Relaxed point defects in Hg3CdSe4 (Pmn21)

Each is one defect in a periodic cell, named by the atoms that it adds and removes. Nearby atoms may have rearranged, and its site needn't be the most stable one. Unless it was free, the lattice is the bulk crystal's, which may come from another functional.

One Cd vacancy (Cd5Hg18Se24, charge -1, atomic moments summing to 0.7 μB), relaxed in r2SCAN+rVV10:
47
Lattice="0 7.5079 -7.0987 8.6683 0 -7.0987 -8.6683 -7.5079 -7.0987" pbc="T T T"
Cd 0.022 -1.192 -17.768
Hg 2.245 2.696 -17.689
Se -2.141 -2.463 -16.855
Se 0.033 1.285 -16.856
Hg -0.04 -6.287 -14.156
Hg 1.977 -2.469 -14.179
Hg -2 -2.445 -14.172
Hg -0.028 0.978 -14.195
Cd 4.287 1.191 -14.193
Hg 6.446 4.955 -14.226
Cd -4.337 1.217 -14.142
Se -2.212 -5.017 -13.295
Se -4.321 -1.299 -13.306
Se -2.148 2.463 -13.312
Se 2.128 2.457 -13.332
Se 0 -1.305 -12.915
Hg -6.445 -4.944 -10.651
Hg 4.236 -1.275 -10.655
Hg 6.521 2.527 -10.673
Hg 4.371 6.333 -10.694
Hg -2.12 -4.795 -10.59
Hg -4.175 -1.269 -10.602
Hg -1.969 2.487 -10.606
Hg 2.044 2.508 -10.627
Se -1.872 -2.3 -9.866
Se 1.932 -2.317 -9.887
Se 0.034 0.964 -9.913
Se -6.475 -2.435 -9.758
Se -4.3 1.297 -9.761
Se 4.322 1.277 -9.776
Se -2.176 5.033 -9.798
Se 2.171 5.047 -9.785
Se -4.281 -6.202 -9.719
Hg -2.201 -2.588 -7.287
Hg 2.067 -2.594 -7.283
Hg -0.04 1.172 -7.316
Cd 4.323 1.217 -7.12
Hg 2.19 4.921 -7.116
Se 4.261 -1.298 -6.255
Se -6.507 -5.034 -6.196
Se -4.352 -1.325 -6.249
Se -0.039 -1.293 -6.203
Se -2.174 2.435 -6.243
Se 2.129 2.417 -6.22
Se -0.01 6.189 -6.222
Cd 0.009 -1.204 -3.574
Se 0.025 1.279 -2.645

One Cd vacancy (Cd5Hg18Se24, charge +1, atomic moments summing to 0.7 μB), relaxed in r2SCAN+rVV10:
47
Lattice="0 7.5079 -7.0987 8.6683 0 -7.0987 -8.6683 -7.5079 -7.0987" pbc="T T T"
Cd 0.013 -1.188 -17.702
Hg 2.379 2.806 -17.615
Se 0.049 1.371 -17.043
Se -2.108 -2.462 -16.797
Hg -0.109 1.8 -14.51
Hg -0.054 -6.432 -14.246
Hg -1.949 -2.511 -14.184
Cd -4.442 1.214 -14.237
Cd 4.288 1.175 -14.228
Hg 6.461 4.944 -14.192
Se -2.247 -5.132 -13.522
Se -4.355 -1.315 -13.543
Se 2.119 2.373 -13.267
Se -2.262 2.36 -13.183
Se -0.594 -1.525 -12.177
Hg -2.163 -4.864 -10.917
Hg -4.293 -1.065 -10.934
Hg -6.391 -4.986 -10.782
Hg 6.554 2.51 -10.611
Hg 4.404 6.352 -10.631
Hg 4.161 -1.235 -10.466
Hg 1.998 2.576 -10.52
Hg -1.876 2.563 -10.38
Se -1.826 -2.257 -10.336
Se -6.395 -2.423 -9.902
Se 0.059 0.953 -9.88
Se -4.226 -6.138 -9.77
Se 1.872 -2.287 -9.803
Se -4.255 1.301 -9.765
Se 4.302 1.327 -9.815
Se -2.171 5.109 -9.775
Se 2.181 5.091 -9.786
Hg -6.066 -2.941 -7.396
Hg -0.16 1.263 -7.315
Hg 2.199 -2.691 -7.229
Cd 4.236 1.105 -7.182
Hg 2.114 4.86 -7.134
Hg -2.134 -2.543 -6.399
Se 2.094 2.368 -6.296
Se 4.278 -1.343 -6.192
Se 0.078 -1.248 -6.219
Se -2.241 2.437 -6.188
Se -0.003 6.145 -6.152
Se -6.575 -5.102 -6.123
Se -4.424 -1.295 -6.147
Cd 0.038 -1.156 -3.574
Se 0.095 1.324 -2.678

One Cd vacancy (Cd5Hg18Se24, charge +2), relaxed in HSE06:
47
Lattice="0 7.5079 -7.0987 8.6683 0 -7.0987 -8.6683 -7.5079 -7.0987" pbc="T T T"
Hg 2.007 2.02 -17.898
Cd 0.003 -1.213 -17.692
Se -2.201 -2.439 -16.828
Se -0.18 1.263 -16.777
Hg 0.031 -6.328 -14.297
Hg -2.715 -2.822 -14.275
Cd 4.336 1.235 -14.252
Hg 0.175 0.944 -14.198
Cd -4.33 1.239 -14.216
Hg 2.099 -2.417 -14.087
Hg 6.469 4.925 -14.064
Se 2.155 2.612 -13.565
Se -2.11 2.467 -13.488
Se -4.492 -1.237 -13.283
Se -2.139 -5.1 -13.238
Se 0.013 -1.281 -12.801
Hg 2.761 2.394 -11.117
Hg -2.624 2.822 -11.029
Se 0.988 -0.453 -10.814
Hg 4.218 6.194 -10.702
Hg -2.42 -4.738 -10.576
Hg -4.224 -1.318 -10.615
Hg 4.631 -1.237 -10.552
Hg 6.584 2.596 -10.594
Hg -6.451 -4.891 -10.469
Se 2.175 -2.309 -10.008
Se -1.96 -2.322 -9.874
Se -4.35 -6.319 -9.765
Se -4.35 1.289 -9.799
Se 2.149 4.794 -9.845
Se -2.002 4.929 -9.664
Se -6.508 -2.394 -9.642
Se 4.453 1.237 -9.618
Hg -2.55 -2.592 -7.394
Hg 1.977 -2.221 -7.321
Hg 2.018 5.063 -7.247
Cd 4.3 1.226 -6.922
Hg 0.142 1.176 -6.412
Se -6.52 -5.015 -6.256
Se -0.214 -1.349 -6.262
Se 4.244 -1.319 -6.27
Se -2.18 2.436 -6.164
Se -4.37 -1.21 -6.129
Se 2.222 2.611 -6.099
Se -0.063 6.247 -6.147
Cd 0.114 -1.324 -3.634
Se 0.034 1.197 -2.725

One Cd vacancy (Cd5Hg18Se24, charge +1, atomic moments summing to 0.6 μB), loosely relaxed in HSE06:
47
Lattice="0 7.5079 -7.0987 8.6683 0 -7.0987 -8.6683 -7.5079 -7.0987" pbc="T T T"
Cd 0.014 -1.175 -17.708
Hg 2.405 2.753 -17.633
Se 0.057 1.386 -17.012
Se -2.096 -2.455 -16.794
Hg -0.089 1.846 -14.485
Hg -0.024 -6.412 -14.248
Hg -2.025 -2.542 -14.177
Cd -4.422 1.236 -14.245
Cd 4.294 1.19 -14.211
Hg 6.466 4.964 -14.198
Se -2.226 -5.132 -13.514
Se -4.363 -1.291 -13.536
Se 2.133 2.406 -13.267
Se -2.252 2.405 -13.202
Se -0.617 -1.617 -12.107
Hg -4.421 -1.013 -10.968
Hg -2.171 -5.017 -10.913
Hg -6.431 -5 -10.796
Hg 6.536 2.501 -10.62
Hg 4.399 6.316 -10.639
Hg 4.161 -1.266 -10.454
Hg 2.009 2.555 -10.525
Hg -1.878 2.575 -10.407
Se -1.872 -2.324 -10.347
Se -6.41 -2.445 -9.899
Se 0.048 0.991 -9.858
Se -4.273 -6.159 -9.786
Se 1.915 -2.345 -9.79
Se -4.229 1.287 -9.753
Se 4.305 1.311 -9.831
Se -2.164 5.105 -9.773
Se 2.187 5.077 -9.792
Hg -6.017 -2.905 -7.397
Hg -0.151 1.245 -7.281
Hg 2.238 -2.666 -7.22
Cd 4.242 1.145 -7.201
Hg 2.106 4.881 -7.15
Hg -2.135 -2.504 -6.397
Se 2.097 2.398 -6.304
Se 0.088 -1.251 -6.216
Se 4.301 -1.304 -6.197
Se -2.229 2.462 -6.196
Se -0.001 6.172 -6.16
Se -6.555 -5.072 -6.145
Se -4.413 -1.277 -6.133
Cd 0.039 -1.163 -3.573
Se 0.075 1.323 -2.678

One Cd vacancy (Cd5Hg18Se24), relaxed in HSE06:
47
Lattice="0 7.5079 -7.0987 8.6683 0 -7.0987 -8.6683 -7.5079 -7.0987" pbc="T T T"
Hg 2.112 1.857 -17.947
Cd -0.022 -1.242 -17.761
Se -2.185 -2.518 -16.937
Se -0.098 1.242 -16.795
Hg -2.057 -2.496 -14.289
Hg 0.004 -6.326 -14.183
Hg 1.968 -2.357 -14.229
Cd -4.34 1.145 -14.203
Hg 0.223 0.917 -14.145
Cd 4.366 1.204 -14.142
Hg 6.388 4.852 -14.085
Se -2.123 2.42 -13.473
Se -4.355 -1.355 -13.369
Se 2.196 2.529 -13.366
Se -2.127 -5.024 -13.306
Se -0.083 -1.363 -12.996
Hg -2.653 2.868 -11.03
Hg 6.739 2.538 -10.856
Hg -2.273 -4.786 -10.662
Hg -4.189 -1.364 -10.711
Hg 2.281 2.331 -10.657
Hg 4.246 6.177 -10.721
Hg -6.392 -5.01 -10.573
Hg 4.268 -1.086 -10.519
Se -1.955 -2.356 -9.851
Se -4.265 -6.34 -9.765
Se -6.492 -2.468 -9.773
Se 1.743 -1.678 -9.806
Se 0.602 0.4 -9.755
Se 2.089 4.863 -9.8
Se -4.281 1.225 -9.744
Se 4.577 1.397 -9.729
Se -2.269 5.048 -9.706
Hg -2.48 -2.593 -7.338
Hg 1.953 -2.474 -7.227
Hg 0.342 0.915 -7.103
Cd 4.41 1.225 -7.081
Hg 2.113 4.946 -7.139
Se -1.983 2.322 -6.38
Se -6.474 -5.031 -6.262
Se 4.233 -1.318 -6.275
Se 2.243 2.454 -6.165
Se -0.057 6.173 -6.22
Se -0.221 -1.442 -6.13
Se -4.436 -1.291 -6.143
Cd -0.024 -1.276 -3.522
Se 0.081 1.218 -2.653

One Cd vacancy (Cd5Hg18Se24, charge -1, atomic moments summing to 0.7 μB), relaxed in HSE06:
47
Lattice="0 7.5079 -7.0987 8.6683 0 -7.0987 -8.6683 -7.5079 -7.0987" pbc="T T T"
Cd 0.024 -1.211 -17.775
Hg 2.216 2.635 -17.709
Se -2.144 -2.477 -16.863
Se 0.02 1.273 -16.861
Hg -2.019 -2.466 -14.182
Hg 2.003 -2.463 -14.193
Hg -0.015 1.02 -14.204
Cd -4.335 1.22 -14.158
Cd 4.3 1.214 -14.196
Hg 6.45 4.966 -14.21
Hg -0.033 -6.276 -14.148
Se -2.202 -5.017 -13.289
Se -4.313 -1.289 -13.303
Se -2.148 2.463 -13.311
Se 2.136 2.472 -13.339
Se 0 -1.294 -12.998
Hg -6.463 -4.968 -10.652
Hg 4.256 -1.264 -10.671
Hg 6.516 2.514 -10.669
Hg 4.365 6.307 -10.689
Hg -2.139 -4.816 -10.584
Hg -4.195 -1.277 -10.608
Hg -2.002 2.495 -10.617
Hg 2.05 2.509 -10.636
Se 2.01 -2.381 -9.853
Se 0.025 1.028 -9.883
Se -6.472 -2.456 -9.764
Se -1.922 -2.333 -9.838
Se -4.304 1.292 -9.765
Se 4.32 1.271 -9.785
Se -2.189 5.023 -9.787
Se 2.168 5.034 -9.781
Se -4.295 -6.221 -9.735
Hg -2.208 -2.585 -7.259
Hg -0.02 1.19 -7.287
Hg 2.064 -2.564 -7.233
Cd 4.331 1.229 -7.129
Hg 2.202 4.941 -7.11
Se 4.274 -1.285 -6.254
Se -6.505 -5.023 -6.203
Se -4.351 -1.304 -6.249
Se -0.044 -1.279 -6.201
Se -2.163 2.448 -6.242
Se 2.143 2.438 -6.222
Se -0.005 6.202 -6.228
Cd 0.004 -1.209 -3.564
Se 0.015 1.275 -2.639

One Cd vacancy (Cd5Hg18Se24, charge -2), relaxed in HSE06:
47
Lattice="0 7.5079 -7.0987 8.6683 0 -7.0987 -8.6683 -7.5079 -7.0987" pbc="T T T"
Cd 0.022 -1.185 -17.765
Hg 2.257 2.688 -17.677
Se -2.146 -2.464 -16.864
Se 0.026 1.287 -16.854
Hg -0.025 -6.273 -14.157
Hg 2.016 -2.463 -14.183
Hg -2.032 -2.442 -14.181
Hg -0.035 1.026 -14.207
Cd 4.284 1.201 -14.194
Hg 6.448 4.956 -14.229
Cd -4.343 1.235 -14.145
Se -2.204 -5.017 -13.303
Se -4.331 -1.282 -13.305
Se -2.16 2.477 -13.32
Se 2.134 2.471 -13.335
Se -0.004 -1.292 -13.021
Hg 6.499 2.516 -10.668
Hg 4.356 6.32 -10.697
Hg -6.455 -4.944 -10.646
Hg -2.121 -4.817 -10.595
Hg -4.184 -1.271 -10.594
Hg 4.219 -1.319 -10.644
Hg -2.006 2.485 -10.612
Hg 2.056 2.504 -10.637
Se 1.945 -2.338 -9.884
Se 0.024 1.049 -9.876
Se -6.482 -2.435 -9.762
Se -1.942 -2.338 -9.84
Se -4.318 1.297 -9.752
Se 4.32 1.261 -9.776
Se -2.185 5.028 -9.791
Se 2.163 5.04 -9.78
Se -4.293 -6.207 -9.729
Hg -2.221 -2.573 -7.259
Hg 2.091 -2.606 -7.302
Hg -0.039 1.156 -7.282
Cd 4.324 1.227 -7.126
Hg 2.19 4.943 -7.11
Se 4.269 -1.292 -6.254
Se -6.509 -5.021 -6.196
Se -4.353 -1.306 -6.242
Se -0.03 -1.3 -6.204
Se -2.175 2.447 -6.24
Se 2.128 2.436 -6.221
Se -0.017 6.204 -6.22
Cd -0.007 -1.211 -3.579
Se 0.014 1.281 -2.647
